Relaxed structures: amorphous La34Ti13Te53 oxide

A learned potential made each cell by melting and quenching, and DFT then relaxed it at 0 K.

A cell of the glass, with its volume free (La12O66Te19Ti5), relaxed in r2SCAN+rVV10:
102
Lattice="11.7711 0 0 0 11.7711 0 0 0 11.7711" pbc="T T T"
La 9.633 0.485 0.029
La 6.513 2.73 0.112
O 0.139 11.211 0.095
O 10.517 4.485 0.308
La 6.092 6.473 0.379
O 8.293 10.168 0.414
O 7.463 0.854 0.648
O 1.118 2.859 0.626
O 5.022 4.465 0.855
La 2.111 0.725 1.055
O 4.152 2.056 1.142
O 1.428 6.383 1.112
Te 2.895 7.563 1.297
Te 11.745 9.824 1.519
La 6.201 10.913 1.455
Te 11.527 3.604 1.627
O 5.573 8.472 1.635
O 8.74 7.722 1.682
O 10.64 1.935 1.859
O 7.742 3.867 1.946
Te 3.728 3.714 2.009
O 10.284 10.788 2.316
O 1.44 10.552 2.363
O 3.733 6.311 2.68
O 6.531 6.189 2.773
O 4.122 11.488 2.839
Te 8.074 5.16 3.177
O 11.547 8.469 3.162
O 2.13 1.699 3.297
Ti 5.953 8.062 3.344
O 7.382 0.509 3.411
O 4.754 3.363 3.531
O 6.912 9.686 3.516
La 10.158 0.788 4.039
La 9.327 8.834 3.956
Te 3.455 0.775 4.231
O 1.647 7.018 4.222
O 4.448 8.293 4.251
O 9.753 3.133 4.511
Ti 3.366 6.672 4.546
O 7.489 7.47 4.744
Te 0.71 8.684 4.83
O 7.345 4.362 4.86
O 11.431 10.531 4.92
Te 6.922 11.319 4.918
O 2.826 4.932 5.221
O 8.7 10.741 5.224
O 2.351 11.347 5.182
O 5.212 6.043 5.546
O 11.745 1.218 5.682
O 11.003 7.908 5.701
La 4.744 3.649 5.886
O 7.447 1.222 6.028
Te 8.861 3.753 6.018
Te 1.159 4.271 6.062
O 9.608 5.444 6.078
Ti 0.69 11.514 6.205
Te 6.727 6.807 6.345
O 3.114 7.605 6.435
O 2.385 2.963 6.751
O 6.011 8.458 6.846
Te 3.582 9.398 6.804
O 5.087 1.665 7.217
O 1.062 5.687 7.281
O 1.806 9.775 7.301
O 6.509 4.321 7.619
O 11.244 10.624 7.561
O 0.108 3.142 7.776
O 1.638 0.509 7.879
Te 6.824 1.379 7.864
O 9.406 1.395 7.967
La 10.531 6.707 7.967
Te 9.412 10.622 8.014
O 3.879 4.782 8.193
O 8.951 8.748 8.151
O 6.642 11.289 8.221
Te 1.546 2.221 8.634
O 3.966 8.999 8.643
O 9.771 4.324 8.788
La 2.722 6.786 8.831
Ti 10.28 2.477 9.001
La 6.399 8.999 9.137
Te 5.491 4.661 9.152
O 5.596 6.54 9.318
O 0.267 7.993 9.317
La 0.802 10.416 9.593
O 0.027 1.52 9.723
Te 4.379 11.71 9.66
O 9.946 10.752 9.829
O 5.241 1.514 10.176
O 1.22 5.699 10.228
O 9.741 6.414 10.261
O 9.256 2.536 10.571
Ti 9.288 4.694 10.57
O 2.765 11.733 10.66
O 5.333 10.544 10.807
O 7.498 4.787 10.882
O 7.475 7.973 10.915
Te 0.36 7.051 11.172
O 1.708 8.477 11.33
O 3.875 6.93 11.597
Te 9.061 8.509 11.767

A cell of the glass, with its volume free (La12O64Te19Ti4), relaxed in r2SCAN+rVV10:
99
Lattice="11.6724 0 0 0 11.6724 0 0 0 11.6724" pbc="T T T"
Te 10.262 8.941 0.006
O 8.782 10.312 0.025
O 8.988 1.852 0.209
Ti 3.986 1.32 0.269
O 11.616 7.474 0.288
O 8.921 4.517 0.391
O 8.985 7.626 0.498
O 6.272 5.963 0.61
Te 10.789 1.51 0.694
O 6.153 8.808 0.659
O 11.648 3.207 0.82
La 3.768 9.11 0.83
O 5.638 1.575 0.95
Te 4.561 5.252 1.122
La 10.838 5.496 1.237
La 6.754 11.141 1.151
La 7.39 3.198 1.684
O 10.745 9.588 1.706
O 3.096 1.588 2.018
O 4.17 6.89 2.007
La 7.061 7.459 2.345
O 2.578 4.666 2.43
O 1.883 8.815 2.357
O 4.358 10.849 2.376
O 5.413 4.344 2.561
O 7.979 0.831 2.684
O 8.805 5.636 2.849
O 10.041 2.547 2.874
O 0.036 7.069 3.161
O 6.78 9.637 3.215
Te 1.635 3.324 3.331
Te 0.227 8.942 3.267
Te 3.541 0.458 3.498
La 2.578 6.71 3.901
O 5.168 1.108 4.132
Te 8.97 1.583 4.072
O 7.723 3.008 4.269
O 8.96 7.912 4.324
O 4.745 7.868 4.513
O 2.937 2.692 4.565
O 1.078 4.619 4.599
O 6.892 6.055 4.617
Te 8.961 6.104 4.68
La 5.466 3.406 4.944
Te 5.993 10.089 4.852
O 1.635 8.754 4.951
O 4.243 5.414 5.34
O 7.497 11.085 5.389
O 10.53 10.911 5.472
Te 5.573 6.85 5.86
O 6.687 8.676 5.943
O 1.984 6.646 6.464
O 11.096 7.882 6.458
La 9.077 9.264 6.569
La 2.319 4.237 6.683
O 1.391 11.365 6.691
Te 1.192 8.349 6.761
Te 11.289 0.164 6.919
O 8.251 6.818 6.943
O 4.311 2.687 7.02
O 6.503 4.432 6.978
Te 6.986 0.931 7.108
Te 3.405 0.99 7.606
O 9.582 4.394 7.561
O 5.741 11.256 7.635
Ti 7.948 5.224 7.682
O 8.475 11.588 7.691
O 10.82 10.463 8.141
O 0.536 4.308 8.156
O 2.02 2.089 8.26
Te 10.928 5.616 8.473
O 7.121 2.067 8.59
O 3.299 5.056 8.804
Te 3.84 6.884 8.959
O 3.101 10.736 8.953
O 8.494 9.26 9.13
O 4.442 1.167 9.217
La 5.298 3.49 9.238
O 5.57 6.25 9.225
O 0.948 6.97 9.216
O 7.962 5.348 9.547
O 5.193 9.053 9.568
Ti 5.145 10.835 9.559
Te 8.767 11.05 9.699
Te 1.553 10.909 10.055
O 10.691 4.947 10.216
O 6.93 11.284 10.173
La 1.33 3.268 10.363
Te 8.68 3.656 10.401
La 7.024 7.687 10.447
O 11.336 1.472 10.557
O 3.425 7.105 10.816
Ti 1.421 7.044 10.914
O 6.885 3.362 10.976
O 1.844 9.293 10.997
O 3.63 2.874 11.118
O 2.18 0.454 11.338
O 4.622 11.159 11.34
O 1.389 5.391 11.532

A cell of the glass, with its volume free (La12O64Te18Ti5), relaxed in r2SCAN+rVV10:
99
Lattice="11.7437 0 0 0 11.7437 0 0 0 11.7437" pbc="T T T"
Ti 3.26 1.096 0.164
La 8.498 1.478 0.217
O 10.877 2.257 0.249
O 2.323 11.313 0.182
O 1.928 8.698 0.264
Te 10.935 6.328 0.716
O 8.587 8.455 0.663
Te 4.24 7.496 0.793
O 6.013 6.875 0.952
O 0.078 4.731 1.062
Ti 8.18 10.273 1.401
La 2.459 4.275 1.458
La 7.358 4.95 1.463
O 9.454 5.984 1.767
O 3.735 1.73 1.892
O 9.094 3.196 1.877
O 4.921 4.162 1.852
O 3.167 6.51 1.959
O 6.644 2.009 2.082
O 1.064 2.56 2.112
Ti 11.032 2.994 2.101
O 11.672 7.361 2.09
O 8.701 0.186 2.248
O 4.227 8.828 2.25
O 6.772 9.747 2.363
O 9.654 9.669 2.635
La 1.606 9.015 2.709
Te 4.974 10.584 2.685
Te 5.136 2.667 2.958
O 10.705 1.521 3.205
O 0.318 10.949 3.166
Ti 10.264 11.292 3.31
O 3.106 10.784 3.471
O 11.05 4.277 3.646
O 7.477 6.677 3.573
La 9.623 7.577 3.619
La 1.688 1.078 3.728
La 8.435 2.16 3.935
O 6.883 4.147 3.926
O 2.782 3.58 3.964
O 5.493 10.438 4.471
Te 6.304 5.812 4.767
O 2.506 8.176 4.816
O 11.615 8.567 4.821
O 9.581 11.267 4.994
O 3.936 1.01 5.38
O 0.463 2.405 5.436
O 6.817 1.285 5.467
Te 11.189 4.048 5.497
O 9.993 6.083 5.548
Te 3.027 4.385 5.64
O 9.581 3.181 5.795
O 4.843 4.036 5.835
Te 1.067 7.618 5.959
O 8.817 8.522 6.043
La 3.458 10.259 5.986
La 7.29 10.367 6.021
O 1.389 11.673 6.05
O 5.357 8.518 6.234
O 7.286 5.934 6.346
Te 5.281 1.582 6.531
O 2.533 3.011 6.859
La 11.041 10.243 6.875
Ti 1.169 1.415 7.028
Te 9.263 6.965 7.05
O 1.462 9.076 7.069
O 5.505 11.574 7.27
O 10.968 7.756 7.459
O 11.127 0.947 7.567
O 8.734 11.394 7.812
Te 9.288 1.428 7.972
Te 5.241 8.186 8.066
O 2.36 5.47 8.222
O 4.104 9.656 8.339
O 6.78 9.22 8.438
O 2.085 1.153 8.528
O 7.165 1.744 9.185
La 3.04 3.23 9.261
O 5.279 3.965 9.311
O 11.232 10.359 9.264
Te 7.078 3.657 9.436
O 0.367 3.255 9.467
Te 1.73 6.36 9.716
O 2.968 7.762 9.712
La 5.907 11.229 9.732
O 9.826 1.58 9.797
O 9.086 8.664 9.835
Te 0.122 1.714 10.454
O 4.417 1.166 10.577
Te 2.597 9.754 10.587
Te 10.607 9.496 10.76
O 2.62 5.217 10.926
O 8.183 6.108 10.891
Te 7.62 7.86 10.908
O 4.421 9.828 11.062
O 7.245 3.464 11.283
O 2.086 2.379 11.351
O 9.881 10.911 11.71
O 7.265 11.109 11.715

A cell of the glass, with its volume free (La12O64Te19Ti4), relaxed in r2SCAN+rVV10:
99
Lattice="11.6473 0 0 0 11.6473 0 0 0 11.6473" pbc="T T T"
La 10.085 10.096 0.034
Ti 10.368 4.673 0.319
O 0.09 0.149 0.633
O 5.064 5.825 0.822
Te 0.874 7.361 0.769
Te 7.383 7.514 0.965
O 2.747 8.494 1.02
O 7.975 11.311 1.037
O 5.48 3.214 1.277
O 10.965 6.256 1.37
Te 11.103 1.644 1.501
O 2.913 11.6 1.539
O 1.005 2.739 1.558
O 8.694 8.627 1.709
O 0.117 8.791 1.741
O 5.949 8.269 1.868
O 9.651 4.113 2.03
Te 7.081 2.093 2.125
O 1.791 6.335 2.064
La 3.472 2.106 2.328
O 5.688 0.995 2.652
La 4.116 6.91 2.725
Te 8.066 10.776 2.838
O 9.903 10.509 2.852
La 1.721 10.251 2.978
La 0.385 4.574 3.081
O 7.961 6.31 3.052
O 3.489 4.645 3.349
O 0.602 0.695 3.379
O 8.24 0.989 3.464
O 7.224 3.441 3.479
La 10.083 7.899 3.452
Ti 8.739 4.843 3.571
O 3.213 8.707 4.08
O 10.275 5.62 4.171
O 3.145 0.324 4.265
O 1.839 2.971 4.287
O 4.558 2.61 4.555
O 10.809 2.633 4.628
O 0.169 9.195 4.649
O 1.423 5.51 4.975
Te 0.583 1.481 5.082
Te 2.986 4.364 5.143
Te 4.632 0.851 5.308
O 3.877 6.427 5.298
O 9.201 8.899 5.416
Te 6.363 4.031 5.604
O 8.248 4.358 5.564
O 10.773 0.116 5.741
Te 2.664 7.858 5.719
La 8.88 1.677 5.895
Ti 10.676 9.857 5.878
O 6.593 2.292 6.216
O 7.965 11.259 6.255
Te 7.162 9.611 6.609
Te 11.572 5.767 6.716
O 3.681 1.393 6.818
O 3.947 8.583 6.872
O 0.249 3.941 7.016
O 6.909 6.899 7.358
O 1.519 6.462 7.49
O 11.255 9.227 7.454
O 5.67 10.527 7.539
O 5.756 4.383 7.56
O 2.149 10.376 7.81
Te 5.467 6.204 8.267
O 8.009 9.348 8.272
Ti 3.976 9.857 8.325
O 9.426 2.223 8.409
O 10.714 6.003 8.44
Te 0.622 11.339 8.419
La 4.258 2.123 8.921
O 1.453 1.228 9.186
La 0.044 3.24 9.203
La 0.685 7.979 9.192
La 8.707 7.126 9.256
O 5.166 8.729 9.334
O 6.668 1.444 9.388
O 2.364 3.771 9.398
O 4.211 11.405 9.38
O 6.502 5.974 9.854
O 2.81 9.001 9.899
Te 8.414 1.896 9.978
O 0.295 10.342 9.957
La 6.634 10.605 9.959
O 8.927 0.099 10.157
O 4.651 4.11 10.395
O 2.752 6.402 10.44
O 10.393 8.123 10.493
O 9.194 5.167 10.838
Te 2.555 4.649 11.04
O 0.511 4.866 11.017
O 7.51 8.628 11.035
Te 4.109 8.352 11.13
O 3.778 1.532 11.311
Te 3.027 11.46 11.279
O 10.578 2.707 11.479
Te 6.043 4.53 11.584
O 4.601 10.217 11.612

A cell of the glass, with its volume free (La12O66Te19Ti5), relaxed in r2SCAN+rVV10:
102
Lattice="11.8611 0 0 0 11.8611 0 0 0 11.8611" pbc="T T T"
O 4.875 4.681 0.14
Te 9.658 5.186 0.383
O 5.597 9.416 0.384
O 4.366 1.844 0.721
La 0.252 2.473 0.846
O 9.803 3.372 0.791
O 11.253 8.447 0.843
O 7.807 0.754 0.993
O 2.359 3.939 1.114
Ti 3.562 0.192 1.197
O 1.874 0.541 1.156
O 7.377 4.482 1.179
O 6.074 6.967 1.199
Te 4.44 8.49 1.54
Te 1.847 5.683 1.669
O 3.362 10.153 1.701
Te 5.722 5.194 1.815
La 0.929 10.197 1.9
O 8.759 7.845 1.982
Te 6.608 11.631 2.074
O 7.656 10.085 2.266
O 10.441 1.404 2.397
O 3.491 6.079 2.443
Te 10.632 7.712 2.436
La 8.436 2.733 2.708
O 1.502 8.144 2.887
O 5.411 8.812 3.145
O 3.961 0.381 3.182
O 0.651 3.271 3.156
Ti 7.258 8.238 3.224
O 0.613 0.041 3.429
O 10.729 9.281 3.437
O 7.014 6.326 3.539
O 7.058 0.752 3.607
O 9.28 4.832 3.832
Te 10.669 0.476 4.046
Te 1.714 2.129 4.288
O 1.083 5.998 4.417
Te 2.215 7.463 4.544
O 7.064 3.679 4.725
O 7.933 8.584 4.739
O 9.413 1.896 4.833
Te 4.254 11.508 4.891
La 11.322 4.47 4.981
Te 7.77 5.401 5.034
O 3.306 9.92 4.961
O 0.006 1.723 5.164
O 1.89 3.418 5.652
O 1.049 8.409 5.714
La 9.984 9.32 5.791
O 2.906 0.539 5.867
O 5.812 5.861 5.881
La 7.407 1.671 6.144
O 10.496 6.708 6.144
O 11.492 11.057 6.086
O 3.119 6.131 6.629
O 8.774 11.408 6.667
La 1.691 10.372 6.842
O 10.861 3.794 7.122
Te 4.797 6.743 7.162
La 10.959 0.995 7.444
O 5.224 2.369 7.52
Te 11.825 6.907 7.519
O 8.926 2.207 7.848
La 2.968 3.792 7.772
O 11.109 8.665 7.835
O 6.558 0.141 7.935
O 8.051 9.108 7.983
O 8.14 4.766 8.085
Ti 8.038 10.945 8.249
O 1.253 2.004 8.36
O 4.886 5.417 8.481
Te 9.691 3.85 8.603
O 0.503 11.324 8.711
Te 8.52 7.361 8.773
O 3.124 10.153 8.8
O 10.866 5.982 8.926
Te 5.414 1.384 9.13
O 9.607 11.486 9.174
O 1.722 5.026 9.282
O 0.879 7.694 9.628
O 6.956 7.216 9.793
Te 1.482 0.871 9.862
O 6.891 2.25 9.877
O 4.324 3.089 9.919
La 6.417 4.637 10.067
La 11.335 9.63 10.119
O 9.414 8.155 10.231
Ti 0.843 6.053 10.364
O 7.447 11.053 10.398
O 8.739 5.166 10.65
Te 3.246 9.74 10.6
O 11.671 1.06 10.748
Te 8.893 0.297 10.989
O 1.977 2.524 10.987
O 1.498 10.066 11.272
O 3.898 11.399 11.254
O 11.484 5.062 11.588
Ti 3.595 3.169 11.653
O 2.072 6.454 11.816
La 7.786 8.903 11.785
O 9.71 10.669 11.79

A cell of the glass, with its volume free (La12O66Te19Ti5), relaxed in r2SCAN+rVV10:
102
Lattice="11.882 0 0 0 11.882 0 0 0 11.882" pbc="T T T"
O 2.085 4.941 0.314
Te 8.341 2.281 0.664
O 6.137 8.547 0.736
O 1.964 1.815 0.816
Te 3.745 5.533 0.826
O 9.54 10.072 1.077
O 4.412 0.328 1.318
O 8.217 6.763 1.361
O 1.567 8.585 1.414
La 0.305 3.934 1.565
O 6.855 2.249 1.77
La 4.002 8.812 1.818
O 9.479 0.877 1.945
Te 2.65 0.53 1.976
La 10.377 7.707 1.982
O 7.124 11.198 2.011
O 11.734 5.959 2.446
O 3.426 6.547 2.382
Te 8.906 10.96 2.606
O 11.589 11.237 2.735
O 9.934 3.527 2.89
O 3.368 1.785 3.303
O 0.662 2.201 3.26
La 5.832 0.925 3.386
O 2.01 4.343 3.373
O 8.374 8.695 3.409
Te 7.141 7.335 3.568
O 3.818 10.547 3.626
O 5.51 8.582 3.715
Te 8.478 4.258 3.763
O 8.906 6.08 3.925
O 11.65 8.495 3.879
La 1.385 6.503 4.015
Te 0.428 10.246 4.171
O 8.216 0.765 4.474
La 10.715 1.337 4.48
Te 2.028 2.751 4.465
O 6.155 10.993 4.92
O 6.094 2.671 4.994
Te 4.731 9.766 5.051
O 1.377 0.807 5.158
O 2.726 8.231 5.188
O 10.962 10.912 5.292
O 9.18 3.728 5.47
O 6.972 7.363 5.478
O 11.84 3.182 5.77
O 11.268 5.914 5.787
Te 8.25 11.485 5.994
O 3.57 11.442 6.42
Te 10.648 4.36 6.603
O 2.195 5.936 6.55
O 9.46 0.799 6.848
Te 5.618 2.595 6.787
O 4.71 4.232 6.815
Te 1.895 0.306 6.99
Te 2.644 7.678 7.04
O 6.878 0.294 7.139
Ti 7.472 7.385 7.226
O 2.418 2.059 7.344
Te 10.844 7.574 7.41
O 0.843 8.304 7.366
O 8.853 6.258 7.511
O 7.193 3.1 7.717
O 8.04 9.033 7.72
La 2.99 4.217 8.281
La 5.088 10.993 8.334
O 6.219 6.735 8.364
O 11.425 6.171 8.563
O 3.466 6.469 8.948
O 2.894 11.66 8.922
La 8.247 1.158 9.003
O 10.287 8.346 9.119
La 7.465 4.868 9.377
Ti 8.713 9.703 9.397
O 9.623 3.171 9.454
O 4.947 8.942 9.51
O 7.204 10.871 9.47
O 5.084 3.9 9.61
O 9.777 11.131 9.65
Ti 4.873 7.205 9.82
O 0.591 1.061 9.937
O 5.528 0.944 10.045
O 3.107 2.372 10.107
Te 11.375 3.327 10.104
Ti 10.585 6.72 10.355
Te 2.306 0.65 10.53
O 8.839 6.4 10.602
Te 5.077 2.566 10.935
O 6.202 6.295 10.938
O 8.104 8.968 10.943
O 7.117 2.978 10.976
O 11.211 4.971 11.045
O 0.765 10.528 11.411
O 8.278 0.688 11.509
Te 1.717 8.917 11.453
O 3.795 7.095 11.621
O 11.219 7.719 11.631
O 11.038 2.414 11.707
O 3.347 9.9 11.74
La 6.427 10.697 11.689
La 10.802 11.759 11.723
Ti 7.409 7.415 11.813
